Relaxed structures: P63mc CdSe(10-10) on P21/c LaVO4(001)

3 cells of CdSe(10-10) on 2 of LaVO4(001), with [0001] along [010]; the film is strained by +3.3% and +3.0% in the plane and −3.1% along its normal. The learned potential PET-MAD placed the film on the substrate, for up to three pairs of terminations. DFT then relaxed up to 6 Å on each side of the interface, with the rest of the substrate held and the rest of the film rigid, and the same atoms of each slab alone.

The interface (36 Cd, 24 La, 96 O, 36 Se and 24 V atoms), relaxed in r2SCAN+rVV10:
216
Lattice="0 7.2579 0 -13.4141 0 0 0 0 56" pbc="T T F"
O -9.615 4.621 7.612
O -2.908 4.621 7.612
O -10.059 1.456 8.205
O -3.353 1.456 8.205
O -11.97 6.176 8.283
O -5.263 6.176 8.283
V -10.929 4.872 8.648
V -4.222 4.872 8.648
O -12.114 3.582 8.835
O -5.407 3.582 8.835
La -7.655 4.83 9.023
La -0.949 4.83 9.023
O -7.776 7.222 9.062
O -1.069 7.222 9.062
La -12.22 1.166 9.372
V -8.955 1.186 9.407
La -5.513 1.166 9.372
V -2.248 1.186 9.407
O -7.934 2.527 9.803
O -1.227 2.527 9.803
O -9.994 5.187 10.066
O -3.287 5.187 10.066
O -9.979 0.877 10.748
O -3.272 0.877 10.748
O -12.345 6.583 11.027
O -5.638 6.583 11.027
O -12.535 2.116 11.607
O -5.827 2.116 11.607
O -7.681 4.795 11.554
O -0.974 4.795 11.554
V -6.739 6.089 12.202
V -0.032 6.089 12.202
La -10.132 6.136 12.296
La -3.425 6.136 12.296
O -10.279 3.654 12.537
O -3.572 3.654 12.537
O -7.886 0.034 12.618
O -1.179 0.034 12.618
La -8.073 2.502 12.695
La -1.366 2.502 12.695
V -11.45 2.448 12.88
V -4.743 2.448 12.88
O -10.515 1.128 13.446
O -3.808 1.128 13.446
O -12.362 5.652 13.422
O -5.655 5.652 13.422
O -12.544 2.857 14.106
O -5.837 2.857 14.106
O -8.12 4.401 14.326
O -1.413 4.401 14.326
O -8.302 1.606 15.01
O -1.595 1.606 15.01
O -10.15 6.13 14.986
O -3.442 6.13 14.986
V -9.198 4.827 15.568
V -2.491 4.827 15.568
La -12.588 4.766 15.729
La -5.881 4.766 15.729
O -10.358 3.611 15.95
O -3.652 3.611 15.95
O -12.753 7.24 15.872
O -6.046 7.24 15.872
La -10.524 1.137 16.093
La -3.817 1.137 16.093
V -7.207 1.198 16.253
V -0.5 1.198 16.253
O -12.962 2.501 16.835
O -6.255 2.501 16.835
O -8.102 5.235 16.811
O -1.395 5.235 16.811
O -8.284 0.772 17.495
O -1.577 0.772 17.495
O -10.567 6.486 17.715
O -3.86 6.486 17.715
O -10.749 2.023 18.399
O -4.042 2.023 18.399
O -12.597 4.757 18.375
O -5.89 4.757 18.375
V -11.645 6.06 18.957
V -4.938 6.06 18.957
La -8.328 6.121 19.118
La -1.621 6.121 19.118
O -12.806 0.018 19.339
O -6.099 0.018 19.339
O -8.493 3.647 19.261
O -1.786 3.647 19.261
La -12.971 2.492 19.482
La -6.264 2.492 19.482
V -9.654 2.431 19.643
V -2.947 2.431 19.643
O -8.702 1.128 20.224
O -1.995 1.128 20.224
O -10.55 5.652 20.201
O -3.842 5.652 20.201
O -10.732 2.857 20.885
O -4.025 2.857 20.885
O -13.014 4.401 21.105
O -6.307 4.401 21.105
O -13.197 1.606 21.789
O -6.49 1.606 21.789
O -8.337 6.13 21.765
O -1.63 6.13 21.765
V -7.4 4.804 22.334
V -0.666 4.829 22.35
La -10.739 4.812 22.485
La -4.071 4.754 22.529
O -11.004 0.051 22.581
O -8.558 3.577 22.64
O -4.27 7.227 22.636
O -1.827 3.615 22.726
La -8.762 1.1 22.859
La -2.007 1.097 22.868
V -5.459 1.145 23.038
V -12.146 1.231 23.062
O -6.323 5.134 23.615
O -12.947 5.201 23.589
O -4.589 2.48 23.708
O -11.23 2.551 23.713
O -6.612 0.57 24.137
O -13.269 0.711 24.22
O -9.195 6.124 24.245
O -2.122 6.331 24.418
O -8.891 1.974 25.141
O -2.271 1.897 25.168
O -4.199 4.77 25.337
V -3.157 6.107 25.753
V -9.92 6.164 25.775
O -11.156 0.101 25.917
O -10.876 4.737 25.931
La -13.313 6.014 25.88
La -6.477 6.072 25.887
O -0.071 3.526 25.987
O -4.299 0.105 26.082
La -4.531 2.532 26.221
La -11.215 2.429 26.3
O -6.932 3.702 26.301
V -1.237 2.345 26.45
V -7.89 2.272 26.506
O -6.633 1.151 26.809
O -8.65 6.451 26.838
O -2.083 5.862 26.99
O -0.245 1.056 27.08
O -2.432 2.892 27.515
O -9.119 2.235 27.692
Se -4.856 4.877 28.81
Se -13.404 5.004 29.02
Cd -9.089 0.317 29.209
Cd -0.322 0.31 29.323
Se -9.208 4.983 29.317
Cd -4.659 0.062 29.605
Cd -2.398 4.106 29.736
Se -11.427 1.435 30.047
Se -6.844 1.37 30.2
Cd -6.972 4.083 30.248
Se -2.516 1.368 30.267
Cd -11.361 4.116 30.426
Se -2.462 4.891 32.477
Cd -11.397 0.489 32.563
Cd -2.446 0.287 32.73
Cd -6.93 0.413 32.681
Se -6.906 5.004 32.735
Se -11.41 5.085 32.855
Se -9.16 1.363 33.749
Se -4.689 1.363 33.749
Se -0.218 1.363 33.749
Cd -9.162 4.057 33.787
Cd -4.69 4.057 33.787
Cd -0.219 4.057 33.787
Cd -9.161 0.428 36.235
Cd -4.689 0.428 36.235
Cd -0.218 0.428 36.235
Se -9.161 4.992 36.274
Se -4.69 4.992 36.274
Se -0.218 4.992 36.274
Se -11.396 1.363 37.381
Se -6.925 1.363 37.381
Se -2.453 1.363 37.381
Cd -11.397 4.057 37.419
Cd -6.926 4.057 37.419
Cd -2.455 4.057 37.419
Cd -11.396 0.428 39.866
Cd -6.925 0.428 39.866
Cd -2.454 0.428 39.866
Se -11.397 4.992 39.905
Se -6.926 4.992 39.905
Se -2.454 4.992 39.905
Se -9.16 1.363 41.012
Se -4.689 1.363 41.012
Se -0.218 1.363 41.012
Cd -9.162 4.057 41.05
Cd -4.69 4.057 41.05
Cd -0.219 4.057 41.05
Cd -9.161 0.428 43.497
Cd -4.689 0.428 43.497
Cd -0.218 0.428 43.497
Se -9.161 4.992 43.536
Se -4.69 4.992 43.536
Se -0.218 4.992 43.536
Se -11.397 1.341 44.636
Se -6.926 1.341 44.636
Se -2.454 1.341 44.636
Cd -11.396 4.028 44.632
Cd -6.925 4.028 44.632
Cd -2.454 4.028 44.632
Cd -11.397 0.441 47.173
Cd -6.925 0.441 47.173
Cd -2.454 0.441 47.173
Se -11.395 4.922 47.16
Se -6.924 4.922 47.16
Se -2.453 4.922 47.16
Cd -9.157 3.592 47.659
Cd -4.686 3.592 47.659
Cd -0.214 3.592 47.659
Se -9.162 1.159 48.395
Se -4.69 1.159 48.395
Se -0.219 1.159 48.395

The strained slab of P63mc CdSe(10-10) alone (36 Cd and 36 Se atoms), relaxed in r2SCAN+rVV10:
72
Lattice="0 7.2579 0 -13.4141 0 0 0 0 33.6" pbc="T T F"
Se -9.163 4.804 7.05
Se -0.221 4.804 7.05
Se -4.691 4.804 7.051
Cd -9.158 7.237 7.784
Cd -4.686 7.237 7.785
Cd -0.216 7.237 7.784
Se -11.396 1.308 8.282
Se -6.925 1.308 8.283
Se -2.453 1.307 8.283
Cd -11.399 4.085 8.268
Cd -6.927 4.085 8.268
Cd -2.455 4.084 8.269
Cd -11.397 0.412 10.81
Cd -6.925 0.412 10.81
Cd -2.454 0.412 10.81
Se -11.399 4.984 10.808
Se -6.927 4.984 10.807
Se -2.456 4.985 10.808
Se -9.162 1.375 11.905
Se -4.691 1.375 11.905
Se -0.219 1.375 11.905
Cd -9.163 4.068 11.943
Cd -4.692 4.068 11.943
Cd -0.221 4.068 11.943
Cd -9.162 0.439 14.39
Cd -4.691 0.439 14.39
Cd -0.22 0.439 14.39
Se -9.163 5.003 14.429
Se -4.691 5.003 14.429
Se -0.22 5.003 14.429
Se -11.398 1.375 15.536
Se -6.926 1.375 15.536
Se -2.455 1.375 15.536
Cd -11.399 4.068 15.574
Cd -6.928 4.068 15.574
Cd -2.456 4.068 15.574
Cd -11.398 0.439 18.021
Cd -6.927 0.439 18.021
Cd -2.455 0.439 18.021
Se -11.398 5.003 18.061
Se -6.927 5.003 18.061
Se -2.456 5.003 18.061
Se -9.162 1.375 19.167
Se -4.691 1.375 19.167
Se -0.219 1.375 19.167
Cd -9.163 4.068 19.205
Cd -4.692 4.068 19.205
Cd -0.221 4.068 19.205
Cd -9.162 0.439 21.653
Cd -4.691 0.439 21.653
Cd -0.22 0.439 21.653
Se -9.163 5.003 21.692
Se -4.691 5.003 21.692
Se -0.22 5.003 21.692
Se -11.398 1.353 22.791
Se -6.927 1.353 22.791
Se -2.456 1.353 22.791
Cd -11.398 4.04 22.787
Cd -6.926 4.04 22.787
Cd -2.455 4.04 22.787
Cd -11.398 0.453 25.329
Cd -6.927 0.453 25.329
Cd -2.456 0.453 25.329
Se -11.397 4.934 25.316
Se -6.925 4.934 25.316
Se -2.454 4.934 25.316
Cd -9.159 3.604 25.815
Cd -4.687 3.604 25.815
Cd -0.216 3.604 25.815
Se -9.163 1.171 26.55
Se -4.692 1.171 26.55
Se -0.221 1.171 26.55
